Relaxed surfaces of BaNiO3 (Pnma)

Miller indices refer to the conventional cell with roughly a = 4.8 Å, b = 5.7 Å, c = 9.8 Å. A slab's termination, or an adsorbate's site, needn't be the most stable one. Unless it was free, the lattice is the bulk crystal's, which may come from another functional.

A (001) slab (8 Ba, 8 Ni and 24 O atoms), relaxed in r2SCAN:
40
Lattice="4.7914 0 0 0 5.6533 0 0 0 33.7281" pbc="T T F"
Ba 3.58 1.413 8.107
O 3.508 4.24 8.09
O 1.11 2.974 8.809
O 1.11 5.506 8.809
Ni 2.302 4.24 9.493
Ni 4.712 4.24 9.495
O 3.505 2.988 10.222
O 3.505 5.492 10.222
O 1.11 4.24 10.955
Ba 1.205 1.413 11.194
Ba 3.612 4.24 12.765
O 3.754 1.413 12.985
O 1.357 0.17 13.708
O 1.357 2.656 13.708
Ni 0.156 1.413 14.423
Ni 2.553 1.413 14.422
O 3.752 0.171 15.136
O 3.752 2.656 15.136
O 1.358 1.413 15.854
Ba 1.207 4.24 16.044
Ba 3.584 1.413 17.684
O 3.433 4.24 17.874
O 1.039 2.998 18.592
O 1.039 5.482 18.592
Ni 2.239 4.24 19.306
Ni 4.635 4.24 19.305
O 3.435 2.997 20.02
O 3.435 5.483 20.02
O 1.038 4.24 20.743
Ba 1.179 1.413 20.963
Ba 3.586 4.24 22.534
O 3.681 1.413 22.773
O 1.286 0.162 23.506
O 1.286 2.665 23.506
Ni 0.08 1.413 24.233
Ni 2.489 1.413 24.235
O 3.682 0.147 24.919
O 3.682 2.68 24.919
O 1.283 1.413 25.638
Ba 1.212 4.24 25.621

A (011) slab (12 Ba, 12 Ni and 36 O atoms), relaxed in r2SCAN:
60
Lattice="4.7914 0 0 0 11.297 0 0 0 28.8536" pbc="T T F"
O 1.34 1.42 8.092
Ba 1.208 4.243 8.105
O 1.056 7.068 8.092
Ba 1.188 9.892 8.105
O 3.742 0.154 8.812
O 3.742 2.686 8.811
O 3.445 5.803 8.812
O 3.445 8.335 8.811
Ni 0.138 1.42 9.499
Ni 2.547 1.42 9.493
Ni 2.258 7.069 9.499
Ni 4.64 7.069 9.493
O 1.347 0.169 10.223
O 1.346 2.672 10.223
O 1.049 5.817 10.223
O 1.05 8.321 10.223
O 3.737 1.42 10.956
O 3.45 7.068 10.956
Ba 3.61 4.244 11.197
Ba 3.577 9.892 11.197
Ba 1.205 1.424 12.771
Ba 1.191 7.072 12.771
O 1.371 4.248 12.991
O 1.025 9.896 12.991
O 3.769 3.005 13.717
O 3.77 5.491 13.715
O 3.419 8.653 13.717
O 3.417 11.14 13.715
Ni 0.172 4.248 14.427
Ni 2.567 4.249 14.426
Ni 2.224 9.897 14.427
Ni 4.62 9.897 14.426
O 1.375 3.006 15.138
O 1.373 5.492 15.137
O 1.021 8.654 15.138
O 1.023 11.141 15.137
O 3.766 4.249 15.863
O 3.421 9.897 15.863
Ba 3.587 1.425 16.082
Ba 3.6 7.073 16.082
Ba 1.214 4.253 17.657
Ba 1.181 9.902 17.657
O 1.054 1.428 17.897
O 1.342 7.077 17.897
O 3.445 0.176 18.631
O 3.444 2.68 18.63
O 3.742 5.825 18.631
O 3.743 8.328 18.63
Ni 2.244 1.428 19.36
Ni 4.653 1.428 19.355
Ni 0.151 7.077 19.36
Ni 2.534 7.077 19.355
O 1.049 0.162 20.043
O 1.049 2.694 20.042
O 1.347 5.811 20.043
O 1.346 8.343 20.042
Ba 3.604 4.254 20.749
Ba 3.584 9.902 20.749
O 3.452 1.429 20.762
O 3.735 7.077 20.762

A (021) slab (16 Ba, 16 Ni and 48 O atoms), relaxed in r2SCAN:
80
Lattice="4.7914 0 0 0 20.3618 0 0 0 28.0879" pbc="T T F"
O 1.252 18.998 8.126
O 3.648 17.64 8.462
Ba 1.205 1.2 8.664
O 3.651 20.009 9.11
O 1.09 3.919 9.355
Ni 0.056 18.606 9.434
Ni 2.449 18.609 9.433
O 3.482 2.536 9.765
O 1.254 17.197 9.83
Ba 1.181 6.572 9.916
Ba 3.598 15.724 10.141
O 3.481 4.979 10.333
O 1.252 19.646 10.505
O 1.293 9.288 10.553
Ni 2.293 3.59 10.718
Ni 4.676 3.591 10.715
O 3.649 18.192 10.886
O 3.694 7.909 10.974
O 1.085 2.218 11.138
Ba 1.186 11.92 11.167
O 3.693 10.367 11.535
Ba 3.61 0.461 11.707
O 1.086 4.643 11.717
O 0.95 14.778 11.722
Ni 0.09 8.973 11.926
Ni 2.5 8.975 11.921
O 3.485 3.247 12.142
O 3.346 13.408 12.091
O 1.299 7.604 12.349
Ba 1.214 17.769 12.501
O 3.341 15.821 12.788
O 1.299 10.026 12.917
Ba 3.581 5.877 12.984
Ni 2.149 14.434 13.126
Ni 4.545 14.43 13.126
O 3.69 8.65 13.341
O 0.947 13.046 13.521
O 1.447 0.035 13.581
Ba 1.198 2.822 13.846
O 3.844 19.025 13.959
O 0.947 15.442 14.129
Ba 3.594 11.282 14.241
O 3.344 14.07 14.507
O 3.845 1.059 14.567
O 1.102 5.454 14.747
Ni 0.247 20.037 14.962
Ni 2.642 20.033 14.962
Ba 1.21 8.228 15.104
O 3.492 4.079 15.171
O 1.45 18.646 15.3
Ba 3.577 16.698 15.587
O 3.492 6.501 15.739
O 1.306 10.858 15.946
O 1.446 0.697 15.997
Ni 2.291 5.13 16.167
Ni 4.701 5.132 16.162
O 3.706 9.462 16.371
Ba 1.181 13.644 16.381
O 3.841 19.689 16.366
O 1.098 3.738 16.553
Ba 3.605 2.185 16.921
O 3.707 11.887 16.95
O 1.097 6.196 17.114
O 1.142 16.275 17.202
Ni 0.116 10.514 17.373
Ni 2.498 10.515 17.37
O 3.499 4.817 17.535
O 3.539 14.821 17.583
O 1.31 9.126 17.755
Ba 1.194 18.742 17.947
Ba 3.61 7.533 18.171
O 1.31 11.569 18.323
O 3.538 17.27 18.257
O 3.701 10.186 18.733
Ni 2.343 15.858 18.655
Ni 4.736 15.861 18.654
O 1.141 14.458 18.978
Ba 3.586 12.905 19.424
O 1.144 16.827 19.626
O 3.539 15.469 19.962

A (102) slab (12 Ba, 12 Ni and 36 O atoms), relaxed in r2SCAN:
60
Lattice="5.6533 0 0 0 13.6928 0 0 0 26.538" pbc="T T F"
O 0.694 13.328 7.693
O 2.132 13.328 7.693
Ni 1.413 11.734 8.263
O 0.168 10.461 8.737
O 2.659 10.461 8.737
O 4.24 2.097 9.406
Ba 1.413 1.451 9.574
O 4.24 5.688 9.61
Ba 4.24 8.42 9.614
Ni 4.24 3.939 9.651
O 1.413 8.282 9.991
Ni 1.413 10.164 10.067
Ba 4.24 12.282 10.066
O 1.413 12.056 10.2
Ba 1.413 5.597 10.414
O 2.933 3.489 10.956
O 5.547 3.489 10.956
Ni 4.24 2.153 11.261
O 0.159 9.842 11.448
O 2.667 9.842 11.448
O 3.009 0.767 11.594
O 5.471 0.767 11.594
Ni 1.413 8.52 11.838
O 0.172 7.166 12.226
O 2.654 7.166 12.226
O 4.24 12.248 12.823
Ba 1.413 11.895 12.936
Ni 4.24 0.418 12.953
Ba 4.24 5.018 13.107
O 4.24 2.279 13.156
Ba 1.413 2.248 13.431
O 1.413 4.987 13.382
Ni 1.413 6.848 13.585
Ba 4.24 9.064 13.602
O 1.413 8.71 13.715
O 2.999 0.099 14.313
O 5.481 0.099 14.313
Ni 4.24 12.439 14.7
O 0.182 6.499 14.944
O 2.644 6.499 14.944
O 2.986 11.116 15.091
O 5.494 11.116 15.091
Ni 1.413 5.113 15.277
O 0.106 3.776 15.582
O 2.72 3.776 15.582
Ba 4.24 1.669 16.124
O 4.24 8.902 16.338
Ba 1.413 8.677 16.472
Ni 4.24 10.795 16.471
O 4.24 12.676 16.547
O 1.413 1.578 16.929
Ni 1.413 3.326 16.887
Ba 1.413 12.539 16.924
Ba 4.24 5.815 16.964
O 1.413 5.169 17.132
O 2.994 10.497 17.801
O 5.486 10.497 17.801
Ni 4.24 9.225 18.275
O 3.521 7.63 18.845
O 4.959 7.63 18.845
